Relaxed structures from a DFT study of vanadium on Mo's site in free-standing monolayer MoS2 (2H) under 4% biaxial tension

They can include metastable forms and reference structures, such as a clean host or a free molecule. Learned potentials proposed many of the starting structures, and made any amorphous part.

A slab (Mo35S72V, charge +2, net moment 1 μB), relaxed in r2SCAN+rVV10:
108
Lattice="19.7951 0 0 -9.8976 17.1431 0 0 0 19" pbc="T T F"
S 0.002 1.889 8.022
S 3.293 1.901 7.989
S 6.595 1.902 7.988
S 9.898 1.905 7.987
S 13.201 1.902 7.985
S 16.506 1.9 7.987
S -1.647 4.774 7.986
S 1.648 4.772 7.987
S 4.945 4.76 7.989
S 8.246 4.761 7.989
S 11.549 4.761 7.987
S 14.851 4.76 7.986
S -3.299 7.621 7.986
S 0 7.625 7.986
S 3.299 7.62 7.987
S 6.598 7.618 7.989
S 9.897 7.621 7.988
S 13.196 7.619 7.987
S -4.947 10.475 7.986
S -1.649 10.476 7.986
S 1.649 10.476 7.986
S 4.947 10.474 7.985
S 8.247 10.48 7.987
S 11.547 10.48 7.987
S -6.588 13.329 7.986
S -3.294 13.33 7.985
S 0 13.332 7.985
S 3.293 13.329 7.984
S 6.588 13.329 7.985
S 9.898 13.341 7.987
S -8.262 16.199 8.023
S -4.941 16.184 7.987
S -1.648 16.19 7.985
S 1.647 16.189 7.984
S 4.94 16.182 7.983
S 8.262 16.198 8.021
V 0.002 -0.001 9.502
Mo 9.897 0.001 9.499
Mo -1.647 2.873 9.501
Mo 1.65 2.87 9.503
Mo 4.945 2.854 9.503
Mo 8.247 2.856 9.501
Mo 11.55 2.856 9.499
Mo 14.851 2.854 9.499
Mo -3.299 5.718 9.5
Mo 0 5.724 9.502
Mo 3.299 5.718 9.502
Mo 6.597 5.713 9.502
Mo 9.897 5.714 9.5
Mo 13.199 5.712 9.5
Mo -4.95 8.571 9.5
Mo -1.65 8.573 9.5
Mo 1.65 8.573 9.501
Mo 4.949 8.571 9.501
Mo 8.248 8.573 9.501
Mo 11.547 8.573 9.5
Mo -6.595 11.427 9.5
Mo -3.298 11.427 9.5
Mo 0 11.428 9.499
Mo 3.298 11.427 9.499
Mo 6.594 11.427 9.5
Mo 9.897 11.433 9.501
Mo -8.236 14.279 9.501
Mo -4.941 14.281 9.501
Mo -1.648 14.285 9.499
Mo 1.648 14.285 9.498
Mo 4.94 14.28 9.498
Mo 8.236 14.279 9.5
Mo -6.587 17.137 9.502
Mo -3.296 17.14 9.501
Mo 3.296 17.14 9.498
Mo 6.586 17.133 9.499
S 0 1.889 10.981
S 3.293 1.901 11.016
S 6.596 1.902 11.015
S 9.899 1.904 11.012
S 13.201 1.901 11.012
S 16.504 1.899 11.012
S -1.648 4.774 11.016
S 1.647 4.773 11.017
S 4.945 4.76 11.016
S 8.247 4.761 11.013
S 11.549 4.76 11.012
S 14.85 4.759 11.013
S -3.299 7.621 11.015
S 0 7.626 11.016
S 3.299 7.622 11.016
S 6.599 7.619 11.014
S 9.898 7.62 11.013
S 13.197 7.618 11.013
S -4.947 10.474 11.014
S -1.649 10.476 11.014
S 1.649 10.477 11.014
S 4.947 10.476 11.015
S 8.247 10.48 11.014
S 11.547 10.48 11.014
S -6.588 13.329 11.016
S -3.293 13.33 11.015
S 0.001 13.333 11.013
S 3.293 13.33 11.014
S 6.587 13.33 11.014
S 9.897 13.341 11.014
S -8.262 16.198 10.981
S -4.941 16.183 11.016
S -1.647 16.189 11.014
S 1.648 16.189 11.013
S 4.939 16.182 11.014
S 8.26 16.197 10.98

A slab (Mo35S72V, charge +1), relaxed in r2SCAN+rVV10:
108
Lattice="19.7951 0 0 -9.8976 17.1431 0 0 0 19" pbc="T T F"
S 0.002 1.872 8.021
S 3.297 1.904 7.991
S 6.599 1.903 7.988
S 9.898 1.904 7.984
S 13.198 1.903 7.986
S 16.501 1.903 7.989
S -1.646 4.768 7.989
S 1.648 4.768 7.991
S 4.947 4.763 7.989
S 8.248 4.762 7.986
S 11.548 4.762 7.985
S 14.849 4.763 7.987
S -3.297 7.623 7.985
S 0 7.626 7.985
S 3.298 7.622 7.986
S 6.598 7.619 7.986
S 9.898 7.62 7.986
S 13.198 7.62 7.985
S -4.945 10.475 7.985
S -1.647 10.477 7.983
S 1.649 10.477 7.984
S 4.946 10.475 7.985
S 8.247 10.477 7.988
S 11.549 10.477 7.987
S -6.592 13.333 7.989
S -3.293 13.33 7.984
S 0.001 13.331 7.982
S 3.294 13.329 7.983
S 6.594 13.332 7.988
S 9.899 13.337 7.989
S -8.276 16.207 8.021
S -4.944 16.186 7.989
S -1.647 16.187 7.984
S 1.648 16.188 7.983
S 4.946 16.186 7.987
S 8.279 16.208 8.02
V 0.001 0 9.502
Mo -1.649 2.864 9.502
Mo 1.652 2.864 9.504
Mo 4.946 2.855 9.503
Mo 8.249 2.856 9.501
Mo 11.548 2.856 9.499
Mo 14.851 2.855 9.5
Mo -3.297 5.72 9.501
Mo 0 5.722 9.502
Mo 3.298 5.719 9.503
Mo 6.598 5.715 9.502
Mo 9.898 5.714 9.501
Mo 13.198 5.715 9.5
Mo -4.946 8.573 9.5
Mo -1.648 8.576 9.501
Mo 1.649 8.576 9.501
Mo 4.946 8.573 9.501
Mo 8.247 8.572 9.501
Mo 11.548 8.572 9.501
Mo -6.593 11.427 9.5
Mo -3.294 11.427 9.5
Mo 0.001 11.428 9.5
Mo 3.296 11.427 9.5
Mo 6.594 11.427 9.501
Mo 9.898 11.433 9.501
Mo -8.242 14.282 9.502
Mo -4.941 14.281 9.501
Mo -1.645 14.282 9.499
Mo 1.647 14.283 9.499
Mo 4.943 14.282 9.499
Mo 8.244 14.282 9.501
Mo -6.591 17.14 9.503
Mo -3.294 17.139 9.501
Mo 0.001 17.14 9.499
Mo 3.296 17.139 9.499
Mo 6.593 17.14 9.5
S 0.001 1.871 10.984
S 3.298 1.903 11.015
S 6.6 1.902 11.015
S 9.899 1.903 11.015
S 13.198 1.902 11.013
S 16.499 1.903 11.012
S -1.647 4.768 11.014
S 1.648 4.768 11.015
S 4.948 4.763 11.016
S 8.248 4.761 11.016
S 11.549 4.761 11.015
S 14.849 4.762 11.014
S -3.298 7.623 11.016
S 0 7.627 11.018
S 3.298 7.624 11.017
S 6.598 7.62 11.017
S 9.898 7.619 11.016
S 13.198 7.619 11.016
S -4.944 10.475 11.016
S -1.647 10.477 11.017
S 1.648 10.478 11.017
S 4.945 10.476 11.016
S 8.246 10.477 11.015
S 11.549 10.477 11.014
S -6.591 13.332 11.013
S -3.292 13.329 11.016
S 0.001 13.331 11.016
S 3.294 13.33 11.015
S 6.592 13.333 11.013
S 9.898 13.336 11.014
S -8.275 16.206 10.983
S -4.943 16.185 11.014
S -1.645 16.187 11.015
S 1.648 16.187 11.014
S 4.945 16.186 11.012
S 8.278 16.207 10.982

A slab (Mo35S72V, charge +1, net moment 2 μB), relaxed in r2SCAN+rVV10:
108
Lattice="19.7951 0 0 -9.8976 17.1431 0 0 0 19" pbc="T T F"
S 0.001 1.891 8.018
S 3.292 1.9 7.985
S 6.594 1.902 7.985
S 9.898 1.904 7.985
S 13.202 1.902 7.984
S 16.506 1.898 7.986
S -1.647 4.773 7.983
S 1.648 4.772 7.984
S 4.945 4.759 7.985
S 8.246 4.76 7.986
S 11.549 4.76 7.985
S 14.851 4.759 7.984
S -3.299 7.62 7.984
S 0 7.625 7.983
S 3.299 7.62 7.984
S 6.598 7.619 7.986
S 9.898 7.621 7.986
S 13.197 7.618 7.985
S -4.948 10.475 7.983
S -1.649 10.476 7.984
S 1.649 10.476 7.984
S 4.947 10.475 7.984
S 8.248 10.48 7.985
S 11.547 10.48 7.985
S -6.589 13.329 7.984
S -3.295 13.33 7.983
S 0 13.332 7.983
S 3.294 13.329 7.982
S 6.588 13.329 7.983
S 9.898 13.342 7.985
S -8.262 16.197 8.019
S -4.942 16.184 7.983
S -1.649 16.189 7.983
S 1.648 16.189 7.983
S 4.939 16.181 7.982
S 8.259 16.196 8.019
V 0.001 -0.001 9.502
Mo 9.897 0 9.499
Mo -1.647 2.873 9.5
Mo 1.649 2.871 9.501
Mo 4.944 2.854 9.5
Mo 8.246 2.856 9.499
Mo 11.55 2.855 9.499
Mo 14.852 2.853 9.499
Mo -3.299 5.718 9.5
Mo 0 5.724 9.501
Mo 3.299 5.718 9.5
Mo 6.597 5.712 9.5
Mo 9.897 5.714 9.499
Mo 13.199 5.712 9.499
Mo -4.95 8.57 9.499
Mo -1.65 8.572 9.5
Mo 1.65 8.573 9.5
Mo 4.949 8.571 9.5
Mo 8.248 8.573 9.5
Mo 11.547 8.573 9.5
Mo -6.595 11.427 9.5
Mo -3.298 11.427 9.499
Mo 0 11.428 9.499
Mo 3.298 11.427 9.5
Mo 6.594 11.426 9.5
Mo 9.897 11.433 9.501
Mo -8.236 14.279 9.501
Mo -4.941 14.281 9.5
Mo -1.648 14.285 9.499
Mo 1.648 14.285 9.499
Mo 4.94 14.28 9.5
Mo 8.235 14.279 9.501
Mo -6.588 17.136 9.501
Mo -3.297 17.14 9.5
Mo 3.296 17.14 9.499
Mo 6.585 17.131 9.5
S 0 1.892 10.984
S 3.292 1.9 11.016
S 6.595 1.902 11.015
S 9.898 1.904 11.013
S 13.201 1.901 11.014
S 16.505 1.899 11.015
S -1.648 4.774 11.017
S 1.648 4.773 11.018
S 4.945 4.759 11.016
S 8.247 4.76 11.013
S 11.549 4.76 11.013
S 14.851 4.758 11.015
S -3.299 7.62 11.016
S 0 7.625 11.017
S 3.299 7.621 11.016
S 6.598 7.618 11.014
S 9.898 7.62 11.014
S 13.197 7.618 11.014
S -4.947 10.474 11.016
S -1.649 10.476 11.015
S 1.649 10.476 11.015
S 4.947 10.475 11.016
S 8.247 10.48 11.016
S 11.547 10.48 11.015
S -6.588 13.329 11.018
S -3.294 13.33 11.016
S 0 13.333 11.015
S 3.293 13.329 11.016
S 6.587 13.328 11.017
S 9.898 13.342 11.017
S -8.261 16.197 10.984
S -4.941 16.184 11.017
S -1.648 16.189 11.015
S 1.648 16.189 11.015
S 4.938 16.181 11.017
S 8.258 16.195 10.984

A slab (Mo35S72V, net moment 1 μB), relaxed in r2SCAN+rVV10:
108
Lattice="19.7951 0 0 -9.8976 17.1431 0 0 0 19" pbc="T T F"
S 0.002 1.877 8.017
S 3.296 1.903 7.989
S 6.598 1.903 7.987
S 9.897 1.904 7.983
S 13.198 1.903 7.983
S 16.501 1.903 7.985
S -1.647 4.77 7.986
S 1.648 4.769 7.988
S 4.947 4.762 7.988
S 8.247 4.761 7.985
S 11.548 4.762 7.983
S 14.849 4.763 7.984
S -3.298 7.623 7.983
S 0 7.625 7.984
S 3.298 7.621 7.985
S 6.597 7.619 7.985
S 9.897 7.619 7.984
S 13.197 7.62 7.984
S -4.945 10.475 7.983
S -1.648 10.477 7.982
S 1.648 10.476 7.982
S 4.946 10.474 7.983
S 8.247 10.477 7.985
S 11.548 10.477 7.985
S -6.591 13.332 7.986
S -3.293 13.33 7.983
S 0 13.331 7.981
S 3.294 13.329 7.98
S 6.592 13.331 7.984
S 9.899 13.338 7.986
S -8.271 16.204 8.017
S -4.944 16.186 7.987
S -1.648 16.188 7.983
S 1.647 16.188 7.981
S 4.944 16.185 7.982
S 8.273 16.204 8.015
V 0.001 -0.001 9.501
Mo -1.649 2.866 9.5
Mo 1.651 2.865 9.503
Mo 4.946 2.855 9.504
Mo 8.248 2.856 9.502
Mo 11.548 2.856 9.499
Mo 14.851 2.855 9.498
Mo -3.298 5.719 9.5
Mo 0 5.723 9.502
Mo 3.298 5.719 9.503
Mo 6.597 5.714 9.503
Mo 9.898 5.714 9.501
Mo 13.198 5.714 9.5
Mo -4.947 8.573 9.5
Mo -1.649 8.575 9.501
Mo 1.649 8.575 9.502
Mo 4.947 8.572 9.502
Mo 8.247 8.572 9.501
Mo 11.548 8.572 9.501
Mo -6.593 11.427 9.501
Mo -3.295 11.427 9.5
Mo 0 11.428 9.5
Mo 3.296 11.427 9.499
Mo 6.593 11.427 9.5
Mo 9.897 11.433 9.5
Mo -8.24 14.281 9.501
Mo -4.941 14.281 9.501
Mo -1.646 14.283 9.5
Mo 1.647 14.283 9.498
Mo 4.942 14.282 9.497
Mo 8.241 14.281 9.499
Mo -6.591 17.139 9.503
Mo -3.295 17.139 9.502
Mo 0 17.14 9.499
Mo 3.296 17.139 9.497
Mo 6.591 17.138 9.498
S 0 1.876 10.986
S 3.296 1.902 11.018
S 6.599 1.902 11.018
S 9.899 1.903 11.017
S 13.198 1.902 11.014
S 16.5 1.901 11.013
S -1.648 4.769 11.016
S 1.647 4.769 11.018
S 4.947 4.762 11.019
S 8.248 4.761 11.019
S 11.548 4.761 11.017
S 14.848 4.761 11.015
S -3.298 7.622 11.018
S 0 7.626 11.02
S 3.298 7.623 11.02
S 6.598 7.62 11.019
S 9.898 7.62 11.018
S 13.198 7.619 11.017
S -4.945 10.475 11.018
S -1.648 10.477 11.019
S 1.649 10.478 11.018
S 4.945 10.476 11.018
S 8.246 10.478 11.016
S 11.548 10.478 11.016
S -6.591 13.331 11.016
S -3.292 13.33 11.018
S 0.001 13.332 11.017
S 3.294 13.33 11.016
S 6.591 13.332 11.014
S 9.897 13.338 11.015
S -8.272 16.204 10.986
S -4.943 16.185 11.017
S -1.646 16.187 11.018
S 1.648 16.188 11.015
S 4.943 16.185 11.013
S 8.272 16.204 10.984

A slab (Mo35S72V, charge +1), relaxed in HSE06:
108
Lattice="19.6581 0 0 -9.829 17.0244 0 0 0 19" pbc="T T F"
S 0.003 1.859 8.037
S 3.276 1.891 8.005
S 6.553 1.891 7.999
S 9.828 1.892 7.991
S 13.104 1.891 7.991
S 16.385 1.891 7.996
S -1.635 4.738 7.999
S 1.638 4.737 8.003
S 4.914 4.73 8.001
S 8.19 4.729 7.995
S 11.466 4.73 7.991
S 14.745 4.732 7.993
S -3.276 7.571 7.992
S 0 7.574 7.993
S 3.276 7.569 7.995
S 6.552 7.565 7.995
S 9.828 7.566 7.994
S 13.105 7.567 7.992
S -4.911 10.402 7.992
S -1.637 10.404 7.989
S 1.636 10.403 7.989
S 4.911 10.4 7.992
S 8.189 10.402 7.996
S 11.469 10.403 7.996
S -6.544 13.239 8
S -3.27 13.237 7.992
S -0.001 13.239 7.987
S 3.269 13.236 7.987
S 6.546 13.237 7.995
S 9.831 13.243 7.999
S -8.218 16.096 8.038
S -4.908 16.074 8.002
S -1.636 16.077 7.992
S 1.633 16.076 7.987
S 4.908 16.073 7.993
S 8.222 16.095 8.033
V 0.001 0 9.505
Mo -1.639 2.847 9.503
Mo 1.641 2.847 9.508
Mo 4.912 2.836 9.508
Mo 8.192 2.837 9.503
Mo 11.467 2.837 9.498
Mo 14.747 2.836 9.498
Mo -3.277 5.682 9.5
Mo 0 5.685 9.504
Mo 3.277 5.682 9.507
Mo 6.553 5.676 9.505
Mo 9.829 5.675 9.501
Mo 13.105 5.676 9.499
Mo -4.912 8.514 9.5
Mo -1.637 8.517 9.5
Mo 1.637 8.517 9.502
Mo 4.912 8.513 9.503
Mo 8.19 8.512 9.502
Mo 11.468 8.512 9.501
Mo -6.547 11.346 9.502
Mo -3.272 11.348 9.499
Mo 0 11.349 9.498
Mo 3.272 11.348 9.498
Mo 6.547 11.346 9.5
Mo 9.829 11.353 9.502
Mo -8.184 14.18 9.505
Mo -4.905 14.182 9.503
Mo -1.634 14.184 9.499
Mo 1.634 14.184 9.495
Mo 4.906 14.182 9.496
Mo 8.184 14.181 9.501
Mo -6.543 17.022 9.508
Mo -3.27 17.021 9.504
Mo 0 17.022 9.498
Mo 3.27 17.021 9.495
Mo 6.544 17.021 9.498
S -0.001 1.858 10.974
S 3.276 1.891 11.012
S 6.557 1.89 11.011
S 9.831 1.89 11.007
S 13.104 1.889 11.002
S 16.381 1.89 11.003
S -1.639 4.739 11.006
S 1.636 4.74 11.01
S 4.915 4.732 11.013
S 8.193 4.729 11.011
S 11.468 4.728 11.007
S 14.743 4.73 11.005
S -3.276 7.572 11.008
S -0.001 7.577 11.011
S 3.275 7.573 11.012
S 6.553 7.568 11.011
S 9.83 7.566 11.01
S 13.106 7.566 11.008
S -4.909 10.401 11.009
S -1.636 10.405 11.008
S 1.636 10.407 11.008
S 4.909 10.403 11.008
S 8.188 10.403 11.007
S 11.469 10.402 11.008
S -6.543 13.236 11.007
S -3.266 13.236 11.009
S 0.001 13.239 11.007
S 3.268 13.238 11.005
S 6.542 13.238 11.002
S 9.828 13.242 11.007
S -8.22 16.094 10.975
S -4.905 16.072 11.009
S -1.632 16.075 11.008
S 1.635 16.075 11.004
S 4.905 16.073 11
S 8.218 16.095 10.97

A slab (Mo35S72V, net moment 1 μB), relaxed in HSE06:
108
Lattice="19.6581 0 0 -9.829 17.0244 0 0 0 19" pbc="T T F"
S -0.001 1.887 8.023
S 3.27 1.888 7.99
S 6.553 1.891 7.989
S 9.83 1.891 7.99
S 13.106 1.89 7.993
S 16.388 1.887 7.995
S -1.639 4.745 7.992
S 1.638 4.745 7.99
S 4.914 4.729 7.988
S 8.192 4.729 7.988
S 11.468 4.728 7.991
S 14.744 4.728 7.992
S -3.277 7.571 7.989
S 0 7.577 7.987
S 3.277 7.572 7.987
S 6.553 7.567 7.988
S 9.829 7.566 7.989
S 13.105 7.566 7.99
S -4.91 10.401 7.988
S -1.636 10.405 7.988
S 1.637 10.405 7.989
S 4.91 10.402 7.989
S 8.19 10.405 7.99
S 11.467 10.404 7.99
S -6.539 13.232 7.991
S -3.266 13.236 7.987
S 0.001 13.24 7.99
S 3.267 13.236 7.99
S 6.538 13.233 7.993
S 9.828 13.249 7.992
S -8.196 16.081 8.023
S -4.9 16.07 7.99
S -1.633 16.076 7.989
S 1.634 16.076 7.991
S 4.9 16.071 7.995
S 8.194 16.081 8.025
V 0.001 0 9.499
Mo 9.829 -0.001 9.501
Mo 4.911 2.835 9.496
Mo 8.191 2.837 9.498
Mo 11.468 2.837 9.501
Mo 14.748 2.835 9.501
Mo -1.636 2.857 9.499
Mo 1.636 2.856 9.497
Mo -3.279 5.683 9.5
Mo 0 5.69 9.498
Mo 3.279 5.683 9.497
Mo 6.553 5.675 9.497
Mo 9.829 5.675 9.499
Mo 13.106 5.675 9.5
Mo -4.913 8.513 9.499
Mo -1.638 8.517 9.499
Mo 1.638 8.517 9.498
Mo 4.914 8.513 9.498
Mo 8.191 8.512 9.498
Mo 11.467 8.512 9.499
Mo -6.547 11.344 9.498
Mo -3.272 11.347 9.499
Mo 0 11.35 9.5
Mo 3.272 11.347 9.5
Mo 6.547 11.343 9.5
Mo 9.829 11.354 9.499
Mo -8.174 14.179 9.498
Mo -4.901 14.179 9.498
Mo -1.634 14.184 9.5
Mo 1.634 14.184 9.502
Mo 4.901 14.179 9.502
Mo 8.174 14.179 9.5
Mo -6.537 17.013 9.497
Mo -3.268 17.022 9.498
Mo 3.268 17.022 9.502
Mo 6.537 17.012 9.501
S 0.001 1.887 10.973
S 3.27 1.888 11.003
S 6.552 1.891 11.006
S 9.828 1.892 11.009
S 13.106 1.892 11.01
S 16.389 1.888 11.007
S -1.638 4.746 11.006
S 1.639 4.745 11.004
S 4.914 4.729 11.005
S 8.19 4.729 11.007
S 11.467 4.729 11.009
S 14.745 4.729 11.009
S -3.277 7.572 11.01
S 0 7.577 11.01
S 3.277 7.57 11.008
S 6.553 7.565 11.007
S 9.829 7.567 11.008
S 13.105 7.567 11.009
S -4.911 10.401 11.009
S -1.637 10.404 11.01
S 1.637 10.404 11.011
S 4.911 10.4 11.01
S 8.191 10.404 11.007
S 11.468 10.404 11.007
S -6.539 13.233 11.005
S -3.268 13.236 11.01
S -0.001 13.239 11.012
S 3.267 13.235 11.013
S 6.54 13.232 11.008
S 9.83 13.248 11.005
S -8.194 16.081 10.972
S -4.901 16.071 11.005
S -1.635 16.077 11.01
S 1.633 16.076 11.012
S 4.9 16.07 11.01
S 8.196 16.081 10.975

A slab (Mo35S72V, charge -1), relaxed in r2SCAN+rVV10:
108
Lattice="19.7951 0 0 -9.8976 17.1431 0 0 0 19" pbc="T T F"
S 0.001 1.864 8.009
S 3.295 1.902 7.983
S 6.595 1.901 7.985
S 9.898 1.902 7.983
S 13.201 1.9 7.983
S 16.502 1.901 7.981
S -1.645 4.759 7.982
S 1.646 4.759 7.983
S 4.944 4.761 7.985
S 8.246 4.761 7.984
S 11.549 4.761 7.984
S 14.852 4.761 7.984
S -3.296 7.619 7.983
S 0 7.619 7.984
S 3.297 7.619 7.984
S 6.596 7.62 7.985
S 9.898 7.621 7.985
S 13.199 7.62 7.984
S -4.947 10.478 7.983
S -1.649 10.476 7.982
S 1.649 10.476 7.982
S 4.947 10.477 7.983
S 8.246 10.48 7.985
S 11.549 10.48 7.985
S -6.599 13.338 7.982
S -3.299 13.332 7.983
S 0 13.332 7.981
S 3.299 13.332 7.982
S 6.599 13.338 7.982
S 9.898 13.338 7.982
S -8.284 16.211 8.01
S -4.954 16.188 7.982
S -1.651 16.188 7.982
S 1.65 16.187 7.981
S 4.954 16.187 7.98
S 8.284 16.21 8.01
V 0 0 9.501
Mo 3.301 0.002 9.501
Mo 16.495 0.002 9.499
Mo 1.653 2.857 9.501
Mo 4.946 2.855 9.501
Mo 8.247 2.854 9.5
Mo 11.549 2.854 9.499
Mo 14.851 2.855 9.499
Mo 18.143 2.857 9.5
Mo -3.294 5.716 9.5
Mo 0 5.714 9.501
Mo 3.294 5.715 9.502
Mo 6.596 5.714 9.501
Mo 9.898 5.714 9.5
Mo 13.2 5.714 9.5
Mo -4.946 8.573 9.5
Mo -1.648 8.573 9.5
Mo 1.648 8.573 9.501
Mo 4.946 8.573 9.501
Mo 8.247 8.573 9.501
Mo 11.549 8.573 9.501
Mo -6.595 11.432 9.501
Mo -3.297 11.428 9.5
Mo 0 11.428 9.5
Mo 3.297 11.428 9.5
Mo 6.594 11.432 9.501
Mo 9.897 11.433 9.501
Mo -4.949 14.285 9.5
Mo -1.649 14.284 9.499
Mo 1.648 14.284 9.499
Mo 4.949 14.286 9.499
Mo 8.25 14.282 9.501
Mo 11.545 14.283 9.501
Mo -3.3 17.138 9.5
Mo 0 17.139 9.499
Mo 3.301 17.137 9.498
S 0 1.863 10.992
S 3.295 1.902 11.019
S 6.596 1.901 11.016
S 9.898 1.902 11.015
S 13.2 1.9 11.014
S 16.501 1.901 11.017
S -1.645 4.759 11.018
S 1.645 4.759 11.02
S 4.944 4.761 11.017
S 8.247 4.76 11.016
S 11.55 4.76 11.015
S 14.851 4.76 11.015
S -3.296 7.619 11.017
S 0 7.62 11.018
S 3.296 7.62 11.018
S 6.596 7.62 11.017
S 9.898 7.621 11.017
S 13.199 7.62 11.016
S -4.947 10.477 11.018
S -1.648 10.476 11.017
S 1.649 10.477 11.018
S 4.946 10.478 11.018
S 8.246 10.481 11.017
S 11.549 10.48 11.016
S -6.599 13.338 11.019
S -3.298 13.332 11.017
S 0 13.332 11.017
S 3.298 13.333 11.016
S 6.598 13.338 11.018
S 9.898 13.338 11.02
S -8.283 16.211 10.992
S -4.953 16.188 11.019
S -1.65 16.188 11.017
S 1.651 16.187 11.016
S 4.953 16.188 11.017
S 8.284 16.21 10.991

A slab (Mo35S72V, charge -1, net moment 2 μB), relaxed in r2SCAN+rVV10:
108
Lattice="19.7951 0 0 -9.8976 17.1431 0 0 0 19" pbc="T T F"
S 0.002 1.894 8.021
S 3.296 1.902 7.99
S 6.6 1.902 7.988
S 9.898 1.905 7.985
S 13.197 1.902 7.986
S 16.502 1.902 7.988
S -1.649 4.778 7.987
S 1.651 4.777 7.988
S 4.947 4.763 7.988
S 8.247 4.761 7.986
S 11.548 4.762 7.985
S 14.849 4.764 7.986
S -3.297 7.626 7.983
S 0 7.63 7.984
S 3.298 7.625 7.984
S 6.599 7.619 7.986
S 9.898 7.62 7.985
S 13.197 7.619 7.985
S -4.942 10.474 7.983
S -1.647 10.477 7.983
S 1.648 10.477 7.983
S 4.943 10.474 7.983
S 8.246 10.476 7.987
S 11.55 10.477 7.987
S -6.585 13.326 7.988
S -3.289 13.328 7.984
S 0 13.331 7.982
S 3.29 13.327 7.983
S 6.587 13.325 7.986
S 9.898 13.338 7.988
S -8.257 16.196 8.021
S -4.935 16.183 7.988
S -1.645 16.186 7.984
S 1.645 16.186 7.982
S 4.936 16.183 7.986
S 8.26 16.196 8.021
V 0.002 0 9.501
Mo -1.653 2.877 9.5
Mo 1.655 2.876 9.502
Mo 4.946 2.855 9.502
Mo 8.249 2.857 9.501
Mo 11.548 2.856 9.499
Mo 14.85 2.855 9.499
Mo -3.299 5.726 9.5
Mo 0 5.729 9.501
Mo 3.3 5.725 9.501
Mo 6.598 5.714 9.501
Mo 9.898 5.714 9.5
Mo 13.198 5.714 9.5
Mo -4.946 8.573 9.5
Mo -1.649 8.578 9.5
Mo 1.649 8.578 9.501
Mo 4.947 8.573 9.501
Mo 8.248 8.572 9.501
Mo 11.548 8.572 9.5
Mo -6.588 11.423 9.5
Mo -3.293 11.426 9.5
Mo 0 11.428 9.5
Mo 3.294 11.426 9.5
Mo 6.589 11.423 9.5
Mo 9.898 11.432 9.5
Mo -8.233 14.272 9.501
Mo -4.936 14.279 9.501
Mo -1.644 14.282 9.5
Mo 1.645 14.282 9.499
Mo 4.937 14.278 9.499
Mo 8.234 14.272 9.5
Mo -6.579 17.137 9.502
Mo -3.289 17.137 9.501
Mo 0 17.14 9.5
Mo 3.29 17.138 9.499
Mo 6.579 17.136 9.499
S 0.001 1.893 10.98
S 3.296 1.902 11.014
S 6.6 1.902 11.015
S 9.899 1.905 11.015
S 13.197 1.902 11.012
S 16.501 1.901 11.011
S -1.65 4.778 11.014
S 1.65 4.777 11.014
S 4.948 4.764 11.015
S 8.248 4.761 11.016
S 11.549 4.761 11.015
S 14.849 4.763 11.013
S -3.298 7.625 11.017
S 0 7.631 11.017
S 3.298 7.626 11.018
S 6.599 7.619 11.016
S 9.898 7.62 11.016
S 13.197 7.619 11.015
S -4.942 10.474 11.017
S -1.647 10.477 11.017
S 1.648 10.478 11.017
S 4.943 10.474 11.017
S 8.246 10.477 11.014
S 11.55 10.477 11.013
S -6.585 13.325 11.014
S -3.289 13.327 11.017
S 0.001 13.331 11.017
S 3.29 13.328 11.016
S 6.586 13.326 11.013
S 9.898 13.338 11.013
S -8.257 16.196 10.981
S -4.935 16.183 11.014
S -1.644 16.186 11.017
S 1.646 16.186 11.016
S 4.935 16.183 11.012
S 8.259 16.196 10.979
